Relaxed surfaces of Ga2Al5Te10 (R3)

Miller indices refer to the conventional cell with roughly a = 14.4 Å, c = 17.9 Å. A slab's termination, or an adsorbate's site, needn't be the most stable one. Unless it was free, the lattice is the bulk crystal's, which may come from another functional.

A (11-20) slab (20 Al, 8 Ga and 40 Te atoms), relaxed in r2SCAN+rVV10 with the first 22 atoms held:
68
Lattice="10.2764 0 0 0.1892 14.5985 0 0 0 28.1823" pbc="T T F"
Te 4.464 5.536 11.855
Te 6.017 9.079 11.869
Al 9.532 1.958 12.325
Al 0.943 12.643 12.316
Te 6.932 2.502 12.58
Al 9.598 6.222 12.58
Ga 0.789 8.267 12.58
Te 3.549 12.118 12.58
Te 9.775 10.566 13.149
Te 0.723 4.03 13.163
Te 10.445 14.588 13.819
Te 7.644 6.435 14.38
Te 2.81 8.192 14.363
Al 6.749 3.954 14.812
Al 3.712 10.657 14.811
Te 5.335 14.585 15.077
Te 4.305 4.255 15.568
Te 6.145 10.304 15.585
Te 8.555 2.604 16.21
Te 1.913 12.021 16.205
Ga 8.728 6.673 16.797
Al 1.754 7.935 16.773
Te 2.627 0.879 7.023
Te 7.828 13.73 7.049
Te 5.241 7.292 7.82
Te 6.24 3.134 8.316
Te 4.235 11.434 8.32
Al 3.802 2.517 8.591
Al 6.662 12.085 8.623
Te 1.988 4.625 8.804
Te 8.488 10.001 8.814
Al 1.625 0.534 9.336
Ga 8.866 14.084 9.349
Al 3.546 6.606 9.591
Ga 6.913 8.03 9.583
Te 9.641 1.923 9.696
Te 0.861 12.695 9.683
Te 8.487 5.927 10.193
Te 1.986 8.682 10.222
Al 6.46 4.245 10.604
Al 4.011 10.352 10.622
Te 3.427 1.391 11.088
Te 7.049 13.23 11.102
Ga 2.511 3.838 11.262
Al 7.969 10.785 11.268
Ga 6.798 0.709 16.88
Te 0.821 5.445 16.891
Te 9.667 9.166 16.908
Al 3.652 13.925 16.885
Te 8.393 13.055 17.242
Te 2.082 1.561 17.316
Al 4.041 3.348 17.986
Al 6.45 11.27 17.979
Te 6.957 6.044 18.542
Ga 2.729 10.961 18.533
Al 7.784 3.63 18.555
Te 3.483 8.528 18.579
Te 5.928 1.806 19.131
Te 4.56 12.812 19.113
Ga 0.399 1.12 19.226
Al 10.013 13.358 19.203
Al 1.041 5.425 19.539
Al 9.449 9.179 19.556
Te 3.47 4.758 20.057
Te 7.053 9.934 20.089
Te 9.761 3.287 20.331
Te 0.767 11.298 20.359
Te 10.342 7.274 21.04

A (11-20) slab (20 Al, 8 Ga and 40 Te atoms), relaxed in r2SCAN+rVV10 with the first 26 atoms held:
68
Lattice="10.2764 0 0 0.1892 14.5985 0 0 0 28.7089" pbc="T T F"
Te 4.464 5.536 11.838
Te 6.017 9.079 11.852
Al 9.532 1.958 12.307
Al 0.943 12.643 12.299
Te 6.932 2.502 12.563
Al 9.598 6.222 12.563
Ga 0.789 8.267 12.563
Te 3.549 12.118 12.563
Te 0.723 4.03 13.146
Te 9.775 10.566 13.131
Te 10.445 14.588 13.802
Te 2.81 8.192 14.346
Te 7.644 6.435 14.363
Al 6.749 3.954 14.795
Al 3.712 10.657 14.793
Te 5.335 14.585 15.06
Te 4.305 4.255 15.551
Te 6.145 10.304 15.568
Te 8.555 2.604 16.193
Te 1.913 12.021 16.188
Ga 6.848 0.654 16.847
Ga 8.728 6.673 16.78
Al 1.754 7.935 16.756
Te 0.819 5.439 16.88
Te 9.669 9.172 16.89
Al 3.608 13.973 16.851
Te 7.916 13.663 6.999
Te 5.258 7.21 7.807
Te 4.293 11.41 8.281
Te 6.051 2.841 8.393
Al 6.728 12.048 8.591
Al 3.608 2.261 8.846
Te 1.978 4.538 8.842
Te 8.521 9.954 8.807
Ga 8.937 14.077 9.305
Al 1.767 0.683 9.519
Al 3.535 6.554 9.566
Ga 6.914 7.994 9.577
Te 0.99 12.799 9.64
Te 9.65 1.931 9.671
Te 8.443 5.871 10.175
Te 1.999 8.664 10.196
Al 6.397 4.179 10.567
Al 4.014 10.353 10.6
Te 7.1 13.227 11.046
Al 7.979 10.771 11.245
Ga 2.558 3.797 11.316
Te 3.359 1.357 11.581
Te 1.873 1.491 17.236
Te 8.506 13.115 17.412
Al 3.95 3.048 17.793
Al 6.484 11.319 17.954
Al 7.668 3.637 18.464
Te 6.933 6.088 18.518
Te 3.541 8.543 18.493
Ga 2.729 10.971 18.527
Te 5.884 1.748 19.066
Te 4.551 12.835 19.074
Al 10.171 13.537 19.372
Al 0.699 5.326 19.541
Al 9.459 9.225 19.54
Ga 0.833 1.173 19.692
Te 7.043 9.925 20.049
Te 3.209 4.365 20.055
Te 9.505 3.243 20.287
Te 0.794 11.296 20.357
Te 0.163 7.341 21.017
Te 2.697 1.983 21.36

A (02-21) slab (20 Al, 8 Ga and 40 Te atoms), relaxed in r2SCAN+rVV10 with the first 23 atoms held:
68
Lattice="14.466 0 0 -7.233 12.6821 0 0 0 26.5107" pbc="T T F"
Te 2.988 1.691 11.033
Ga 5.965 12.66 11.556
Te 7.233 1.32 11.983
Te -0.724 2.558 11.989
Te 4.327 8.907 11.966
Al 6.978 8.922 12.06
Ga -2.949 5.977 12.538
Te 3.626 12.609 12.845
Te 7.816 11.314 12.91
Te 9.73 4.2 12.972
Te 0.569 9.796 13.045
Te -3.603 8.494 13.151
Al 11.522 2.435 13.466
Al -0.263 12.173 13.912
Te -0.71 5.868 13.992
Te 7.233 7.109 14.001
Te -2.915 12.203 14.007
Al -1.249 8.447 14.41
Te 3.005 6.677 14.92
Te 5.997 3.481 15.034
Te 1.783 2.734 15.112
Al 9.465 7.795 15.294
Al 7.233 11.43 15.508
Te 7.771 5.59 6.887
Te 3.854 3.392 7.174
Te 5.906 1.578 7.865
Te -0.079 2.989 7.852
Te 4.497 7.981 8.029
Al 6.213 4.165 8.251
Al 6.954 7.017 8.87
Te 10.194 2.487 9.041
Te 5.996 11.951 9.108
Al 2.077 3.231 9.208
Te 1.814 11.138 9.199
Al 4.255 10.14 9.576
Al 12.575 3.299 9.693
Te -2.363 5.977 9.911
Te -2.344 10.749 9.874
Te 8.519 8.623 10.034
Al -0.06 7.19 10.151
Al 5.212 0.58 10.327
Ga 4.073 6.806 10.345
Ga -0.068 9.684 10.438
Al 9.493 0.645 10.686
Te 6.072 5.121 10.683
Te 1.851 5.513 10.785
Al 4.142 1.67 15.549
Al 5.283 7.906 15.573
Ga -0.161 1.194 15.874
Te 4.835 10.451 15.881
Te 1.274 12.603 15.908
Te 12.054 2.49 16.079
Al -1.964 5.177 16.25
Ga -2.923 11.028 16.408
Al 1.914 4.907 16.619
Te -5.392 10.021 16.803
Al 6.951 1.653 16.91
Te 10.124 5.934 16.91
Te -1.234 9.165 16.865
Ga 5.931 4.502 17.558
Te 4.58 0.559 17.878
Te 6.311 7.133 17.881
Te -0.141 5.518 18.016
Al 3.612 7.023 18.015
Te 3.5 4.458 18.673
Te 7.646 3.135 18.869
Ga 4.997 10.013 18.934
Te 2.42 8.932 19.004
